Relaxed crystal structures

NiTi11O24 (Pmmm), relaxed in r2SCAN+U:
{"group": "Pmmm", "cell": {"a": 6.46, "b": 6.474, "c": 8.875}, "sites": [["Ni", "1a", 0, 0, 0], ["Ti", "2q", 0, 0, 0.33], ["Ti", "1f", 0.5, 0.5, 0], ["Ti", "2t", 0.5, 0.5, 0.3329], ["Ti", "2s", 0.5, 0, 0.1668], ["Ti", "1d", 0.5, 0, 0.5], ["Ti", "2r", 0, 0.5, 0.164], ["Ti", "1g", 0, 0.5, 0.5], ["O", "2i", 0.2978, 0, 0], ["O", "4w", 0.305, 0, 0.333], ["O", "2k", 0.196, 0.5, 0], ["O", "4x", 0.1947, 0.5, 0.3318], ["O", "4u", 0, 0.1914, 0.1609], ["O", "2n", 0, 0.1956, 0.5], ["O", "4v", 0.5, 0.3046, 0.1667], ["O", "2p", 0.5, 0.3045, 0.5]]}

AlTi15O32 (I-4m2), relaxed in r2SCAN+U:
{"group": "I-4m2", "cell": {"a": 7.554, "c": 19.137}, "sites": [["Al", "2a", 0, 0, 0], ["Ti", "2b", 0, 0, 0.5], ["Ti", "4f", 0, 0.5, 0.0008], ["Ti", "8h", 0.2515, 0.7515, 0.25], ["Ti", "8i", 0.2461, 0, 0.1228], ["Ti", "8i", 0.2501, 0, 0.6259], ["O", "4e", 0, 0, 0.1005], ["O", "4e", 0, 0, 0.3963], ["O", "4f", 0, 0.5, 0.105], ["O", "4f", 0, 0.5, 0.6011], ["O", "8i", 0.2465, 0, 0.0175], ["O", "8i", 0.2492, 0, 0.2278], ["O", "8i", 0.2497, 0, 0.5212], ["O", "8i", 0.2498, 0, 0.7287], ["O", "16j", 0.2484, 0.2507, 0.646]]}

AlTi15O32 (I-4m2), relaxed in HSE06:
{"group": "I-4m2", "cell": {"a": 7.507, "c": 19.108}, "sites": [["Al", "2a", 0, 0, 0], ["Ti", "2b", 0, 0, 0.5], ["Ti", "4f", 0, 0.5, 0.001], ["Ti", "8h", 0.251, 0.751, 0.25], ["Ti", "8i", 0.246, 0, 0.1234], ["Ti", "8i", 0.2499, 0, 0.6256], ["O", "4e", 0, 0, 0.1009], ["O", "4e", 0, 0, 0.3967], ["O", "4f", 0, 0.5, 0.1048], ["O", "4f", 0, 0.5, 0.6004], ["O", "8i", 0.2462, 0, 0.0175], ["O", "8i", 0.2495, 0, 0.2274], ["O", "8i", 0.2498, 0, 0.5217], ["O", "8i", 0.2496, 0, 0.7284], ["O", "16j", 0.2483, 0.2507, 0.6464]]}

GaTi15O32 (Cm), relaxed in r2SCAN+U:
{"group": "Im", "cell": {"a": 7.573, "b": 7.561, "c": 19.249, "beta": 90.01}, "sites": [["Ga", "2a", 0.9941, 0, -0.0011], ["Ti", "2a", -0.0018, 0, 0.5008], ["Ti", "2a", 0.5136, 0, 0.999], ["Ti", "2a", 0.5009, 0, 0.5001], ["Ti", "4b", 0.2517, 0.252, 0.2513], ["Ti", "4b", 0.7491, 0.2504, 0.2501], ["Ti", "2a", 0.2462, 0, 0.1287], ["Ti", "2a", 0.7514, 0, 0.1253], ["Ti", "4b", 0.001, 0.2481, 0.8763], ["Ti", "2a", 0.2504, 0, 0.6248], ["Ti", "2a", 0.7495, 0, 0.6254], ["Ti", "4b", -0.0006, 0.2496, 0.3743], ["O", "2a", 0.0037, 0, 0.1034], ["O", "2a", -0.0061, 0, 0.8951], ["O", "2a", 0.0006, 0, 0.3975], ["O", "2a", 0.0002, 0, 0.6039], ["O", "2a", 0.4996, 0, 0.6042], ["O", "2a", 0.5089, 0, 0.8956], ["O", "2a", 0.497, 0, 0.1015], ["O", "2a", 0.5005, 0, 0.3974], ["O", "2a", 0.2501, 0, 0.0151], ["O", "2a", 0.7499, 0, 0.0218], ["O", "4b", 0.0068, 0.251, 0.9789], ["O", "2a", 0.2489, 0, 0.2284], ["O", "2a", 0.7509, 0, 0.2282], ["O", "4b", 0.0004, 0.2501, 0.7715], ["O", "2a", 0.2487, 0, 0.5214], ["O", "2a", 0.7507, 0, 0.523], ["O", "4b", -0.0085, 0.251, 0.479], ["O", "2a", 0.2509, 0, 0.7284], ["O", "2a", 0.7493, 0, 0.7297], ["O", "4b", 0, 0.2496, 0.2718], ["O", "4b", 0.2486, 0.2503, 0.6466], ["O", "4b", 0.7519, 0.2492, 0.6471], ["O", "4b", 0.25, 0.2453, 0.3535], ["O", "4b", 0.7507, 0.2508, 0.3533]]}

GaTi14NbO32 (I-4m2), no spin, relaxed in r2SCAN+U:
{"group": "I-4m2", "cell": {"a": 7.576, "c": 19.33}, "sites": [["Ga", "2a", 0, 0, 0], ["Ti", "4f", 0, 0.5, 0.001], ["Ti", "8h", 0.2466, 0.7466, 0.25], ["Ti", "8i", 0.2472, 0, 0.877], ["Ti", "8i", 0.2544, 0, 0.3712], ["Nb", "2b", 0, 0, 0.5], ["O", "4e", 0, 0, 0.1039], ["O", "4e", 0, 0, 0.3954], ["O", "4f", 0, 0.5, 0.1027], ["O", "4f", 0, 0.5, 0.6046], ["O", "8i", 0.249, 0, 0.7713], ["O", "8i", 0.25, 0, 0.4768], ["O", "8i", 0.2515, 0, 0.2712], ["O", "8i", 0.2529, 0, 0.9781], ["O", "16j", 0.2479, 0.2502, 0.3527]]}

AlTi14NbO32 (I-4m2), no spin, relaxed in r2SCAN+U:
{"group": "I-4m2", "cell": {"a": 7.568, "c": 19.227}, "sites": [["Al", "2a", 0, 0, 0], ["Nb", "2b", 0, 0, 0.5], ["Ti", "4f", 0, 0.5, -0.0005], ["Ti", "8h", 0.2543, 0.7543, 0.25], ["Ti", "8i", 0.2459, 0, 0.121], ["Ti", "8i", 0.2544, 0, 0.629], ["O", "4e", 0, 0, 0.0998], ["O", "4e", 0, 0, 0.395], ["O", "4f", 0, 0.5, 0.1053], ["O", "4f", 0, 0.5, 0.6015], ["O", "8i", 0.2492, 0, 0.0196], ["O", "8i", 0.2487, 0, 0.2284], ["O", "8i", 0.2501, 0, 0.5229], ["O", "8i", 0.2511, 0, 0.729], ["O", "16j", 0.2484, 0.251, 0.6466]]}

AlTi17O36 (I-4m2), relaxed in r2SCAN+U:
{"group": "I-4m2", "cell": {"a": 11.337, "c": 9.566}, "sites": [["Al", "2a", 0, 0, 0], ["Ti", "8i", 0.3316, 0, 1.0003], ["Ti", "8g", 0.3338, 0.3338, 0], ["Ti", "8i", 0.1633, 0, 0.2474], ["Ti", "2d", 0, 0.5, 0.75], ["Ti", "8h", 0.1665, 0.6665, 0.25], ["O", "4e", 0, 0, 0.2004], ["O", "8i", 0.3317, 0, 0.2065], ["O", "8i", 0.3341, 0, 0.7923], ["O", "16j", 0.3333, 0.3342, 0.208], ["O", "8i", 0.1647, 0, 0.0359], ["O", "8i", 0.1654, 0, 0.4559], ["O", "4f", 0, 0.5, 0.9566], ["O", "16j", 0.1671, 0.3332, 0.042]]}

AlTi15O32 (Cm), relaxed in r2SCAN+U:
{"group": "Im", "cell": {"a": 7.557, "b": 7.55, "c": 19.167, "beta": 89.98}, "sites": [["Al", "2a", 0.9946, 0, 0.9989], ["Ti", "2a", 0.999, 0, 0.5007], ["Ti", "2a", 0.515, 0, 0.9987], ["Ti", "2a", 0.5018, 0, 0.5007], ["Ti", "4b", 0.252, 0.2512, 0.2514], ["Ti", "4b", 0.748, 0.2496, 0.2501], ["Ti", "2a", 0.2459, 0, 0.127], ["Ti", "2a", 0.7541, 0, 0.1236], ["Ti", "4b", 0.0004, 0.2467, 0.8783], ["Ti", "2a", 0.2506, 0, 0.625], ["Ti", "2a", 0.7498, 0, 0.6256], ["Ti", "4b", 0.9988, 0.2498, 0.3744], ["O", "2a", 0.0036, 0, 0.0996], ["O", "2a", 0.9916, 0, 0.899], ["O", "2a", -0.0005, 0, 0.3972], ["O", "2a", 0.0004, 0, 0.6042], ["O", "2a", 0.5, 0, 0.6049], ["O", "2a", 0.5089, 0, 0.895], ["O", "2a", 0.4968, 0, 0.1002], ["O", "2a", 0.5006, 0, 0.399], ["O", "2a", 0.2443, 0, 0.0122], ["O", "2a", 0.7541, 0, 0.0193], ["O", "4b", 0.0071, 0.2464, 0.9814], ["O", "2a", 0.2484, 0, 0.2277], ["O", "2a", 0.7511, 0, 0.2277], ["O", "4b", 0.0001, 0.2501, 0.7721], ["O", "2a", 0.2495, 0, 0.5212], ["O", "2a", 0.7509, 0, 0.5228], ["O", "4b", 0.9922, 0.251, 0.4792], ["O", "2a", 0.2501, 0, 0.7284], ["O", "2a", 0.7497, 0, 0.7298], ["O", "4b", -0.0003, 0.2492, 0.2718], ["O", "4b", 0.2489, 0.2511, 0.6461], ["O", "4b", 0.7515, 0.25, 0.6467], ["O", "4b", 0.2504, 0.2449, 0.3541], ["O", "4b", 0.7493, 0.2518, 0.3539]]}

Li11Ti6O18 (P21/m), relaxed in r2SCAN+U:
{"group": "P2_1/m", "cell": {"a": 15.162, "b": 8.836, "c": 5.046, "beta": 109.09}, "sites": [["Li", "2e", 0.7472, 0.25, 0.994], ["Li", "2e", 0.083, 0.25, -0.0046], ["Li", "2e", 0.4196, 0.25, 0.0133], ["Li", "2e", 0.9139, 0.25, 0.4968], ["Li", "2e", 0.2514, 0.25, 0.4917], ["Li", "4f", 0.7436, 0.0937, 0.5108], ["Li", "4f", 0.0834, 0.0913, 0.4959], ["Li", "4f", 0.4213, 0.0886, 0.4958], ["Ti", "4f", 0.9162, 0.0823, 0.0012], ["Ti", "4f", 0.2501, 0.0828, -0.0124], ["Ti", "4f", 0.5833, 0.0876, 1.0084], ["O", "2e", 0.9898, 0.25, 0.2298], ["O", "2e", 0.3224, 0.25, 0.2179], ["O", "2e", 0.661, 0.25, 0.2254], ["O", "2e", 0.8426, 0.25, 0.7737], ["O", "2e", 0.1752, 0.25, 0.7569], ["O", "2e", 0.5081, 0.25, 0.7926], ["O", "4f", 0.8361, 0.0712, 0.2342], ["O", "4f", 0.1669, 0.0722, 0.2198], ["O", "4f", 0.4987, 0.0647, 0.2252], ["O", "4f", 0.6684, 0.0656, 0.7872], ["O", "4f", 0.9983, 0.071, 0.772], ["O", "4f", 0.3314, 0.071, 0.7598]]}

FeTi15O32 (I-4m2), relaxed in r2SCAN+U:
{"group": "I-4m2", "cell": {"a": 7.586, "c": 19.091}, "sites": [["Fe", "2a", 0, 0, 0], ["Ti", "2b", 0, 0, 0.5], ["Ti", "4f", 0, 0.5, 0.0024], ["Ti", "8h", 0.2507, 0.7507, 0.25], ["Ti", "8i", 0.2539, 0, 0.1231], ["Ti", "8i", 0.249, 0, 0.6254], ["O", "4e", 0, 0, 0.0976], ["O", "4e", 0, 0, 0.3955], ["O", "4f", 0, 0.5, 0.1046], ["O", "4f", 0, 0.5, 0.6042], ["O", "8i", 0.2537, 0, 0.0207], ["O", "8i", 0.2489, 0, 0.2284], ["O", "8i", 0.2488, 0, 0.5219], ["O", "8i", 0.2497, 0, 0.7288], ["O", "16j", 0.251, 0.2508, 0.646]]}

ScTi15O32 (Amm2), relaxed in r2SCAN+U:
{"group": "Amm2", "cell": {"a": 7.601, "b": 7.601, "c": 19.262}, "sites": [["Sc", "2a", 0, 0, 0], ["Ti", "2a", 0, 0, 0.4978], ["Ti", "2b", 0.5, 0, 0.0022], ["Ti", "2b", 0.5, 0, 0.5], ["Ti", "4c", 0.2493, 0, 0.1258], ["Ti", "4c", 0.2492, 0, 0.6244], ["Ti", "4d", 0, 0.2494, 0.8742], ["Ti", "4e", 0.5, 0.249, 0.8755], ["Ti", "8f", 0.2503, 0.2498, 0.75], ["O", "2a", 0, 0, 0.1107], ["O", "2a", 0, 0, 0.3915], ["O", "2a", 0, 0, 0.6029], ["O", "2a", 0, 0, 0.8893], ["O", "2b", 0.5, 0, 0.1084], ["O", "2b", 0.5, 0, 0.3962], ["O", "2b", 0.5, 0, 0.6036], ["O", "2b", 0.5, 0, 0.8972], ["O", "4c", 0.2487, 0, 0.7289], ["O", "4c", 0.2505, 0, 0.5216], ["O", "4c", 0.2538, 0, 0.2307], ["O", "4c", 0.259, 0, 0.0257], ["O", "4d", 0, 0.241, 0.4743], ["O", "4d", 0, 0.248, 0.2692], ["O", "4e", 0.5, 0.2468, 0.7711], ["O", "4e", 0.5, 0.2494, 0.4783], ["O", "8f", 0.2506, 0.2487, 0.6469], ["O", "8f", 0.2513, 0.2496, 0.8531]]}

InTi15O32 (Amm2), relaxed in r2SCAN+U:
{"group": "Amm2", "cell": {"a": 7.633, "b": 7.578, "c": 19.411}, "sites": [["In", "2a", 0, 0, 0], ["Ti", "2a", 0, 0, 0.4981], ["Ti", "2b", 0.5, 0, 0.5006], ["Ti", "2b", 0.5, 0, 0.9997], ["Ti", "4c", 0.2475, 0, 0.6239], ["Ti", "4c", 0.2632, 0, 0.1297], ["Ti", "4d", 0, 0.2492, 0.3721], ["Ti", "4e", 0.5, 0.249, 0.3746], ["Ti", "8f", 0.2504, 0.2481, 0.7515], ["O", "2a", 0, 0, 0.1171], ["O", "2a", 0, 0, 0.3917], ["O", "2a", 0, 0, 0.602], ["O", "2a", 0, 0, 0.8877], ["O", "2b", 0.5, 0, 0.1112], ["O", "2b", 0.5, 0, 0.3965], ["O", "2b", 0.5, 0, 0.604], ["O", "2b", 0.5, 0, 0.8985], ["O", "4c", 0.2505, 0, 0.7275], ["O", "4c", 0.2514, 0, 0.5226], ["O", "4c", 0.2605, 0, 0.2311], ["O", "4c", 0.2634, 0, 0.0291], ["O", "4d", 0, 0.2379, 0.4731], ["O", "4d", 0, 0.2473, 0.2698], ["O", "4e", 0.5, 0.2437, 0.7714], ["O", "4e", 0.5, 0.2487, 0.4775], ["O", "8f", 0.241, 0.2497, 0.1468], ["O", "8f", 0.2521, 0.25, 0.3519]]}

AlTi15O32 (Cmmm), relaxed in r2SCAN+U:
{"group": "Cmmm", "cell": {"a": 12.96, "b": 12.97, "c": 5.924}, "sites": [["Al", "2a", 0, 0, 0], ["Ti", "2b", 0.5, 0, 0], ["Ti", "2c", 0.5, 0, 0.5], ["Ti", "2d", 0, 0, 0.5], ["Ti", "4e", 0.25, 0.25, 0], ["Ti", "4f", 0.25, 0.25, 0.5], ["Ti", "8n", 0, 0.2479, 0.2477], ["Ti", "8o", 0.2453, 0, 0.2495], ["O", "4i", 0, 0.1498, 0], ["O", "4i", 0, 0.3466, 0], ["O", "4j", 0, 0.1512, 0.5], ["O", "4j", 0, 0.3467, 0.5], ["O", "8o", 0.0969, 0, 0.2446], ["O", "8o", 0.4017, 0, 0.2496], ["O", "8p", 0.2498, 0.0983, 0], ["O", "8q", 0.2488, 0.0981, 0.5], ["O", "16r", 0.1523, 0.2499, 0.2501]]}

AlTi15O32 (Amm2), relaxed in r2SCAN+U:
{"group": "Amm2", "cell": {"a": 7.554, "b": 7.554, "c": 19.137}, "sites": [["Al", "2a", 0, 0, 1], ["Ti", "2a", 0, 0, 0.5009], ["Ti", "2b", 0.5, 0, 0.5001], ["Ti", "2b", 0.5, 0, 0.9993], ["Ti", "4c", 0.25, 0, 0.6259], ["Ti", "4c", 0.2458, 0, 0.1229], ["Ti", "4d", 0, 0.2541, 0.3772], ["Ti", "4e", 0.5, 0.2499, 0.3743], ["Ti", "8f", 0.2486, 0.2514, 0.7501], ["O", "2a", 0, 0, 0.1003], ["O", "2a", 0, 0, 0.3988], ["O", "2a", 0, 0, 0.6051], ["O", "2a", 0, 0, 0.8996], ["O", "2b", 0.5, 0, 0.1013], ["O", "2b", 0.5, 0, 0.3965], ["O", "2b", 0.5, 0, 0.6038], ["O", "2b", 0.5, 0, 0.8949], ["O", "4c", 0.2524, 0, 0.7288], ["O", "4c", 0.2503, 0, 0.5213], ["O", "4c", 0.2445, 0, 0.2279], ["O", "4c", 0.2466, 0, 0.0176], ["O", "4d", 0, 0.2534, 0.4825], ["O", "4d", 0, 0.2543, 0.2723], ["O", "4e", 0.5, 0.2535, 0.7713], ["O", "4e", 0.5, 0.2498, 0.4789], ["O", "8f", 0.2506, 0.2493, 0.146], ["O", "8f", 0.2494, 0.2483, 0.3541]]}

AlTi15O32 (Fmmm), relaxed in r2SCAN+U:
{"group": "Fmmm", "cell": {"a": 12.97, "b": 12.967, "c": 11.849}, "sites": [["Al", "4a", 0, 0, 0], ["Ti", "4b", 0, 0, 0.5], ["Ti", "8i", 0, 0, 0.2522], ["Ti", "8e", 0.25, 0.25, 0], ["Ti", "8f", 0.25, 0.25, 0.25], ["Ti", "16m", 0, 0.2462, 0.1238], ["Ti", "16n", 0.243, 0, 0.1248], ["O", "8h", 0, 0.1494, 0], ["O", "8h", 0, 0.3463, 0], ["O", "16m", 0, 0.1523, 0.2504], ["O", "16o", 0.2503, 0.0982, 0], ["O", "16k", 0.25, 0.098, 0.25], ["O", "16n", 0.097, 0, 0.1215], ["O", "16n", 0.4022, 0, 0.1255], ["O", "32p", 0.1523, 0.2495, 0.125]]}
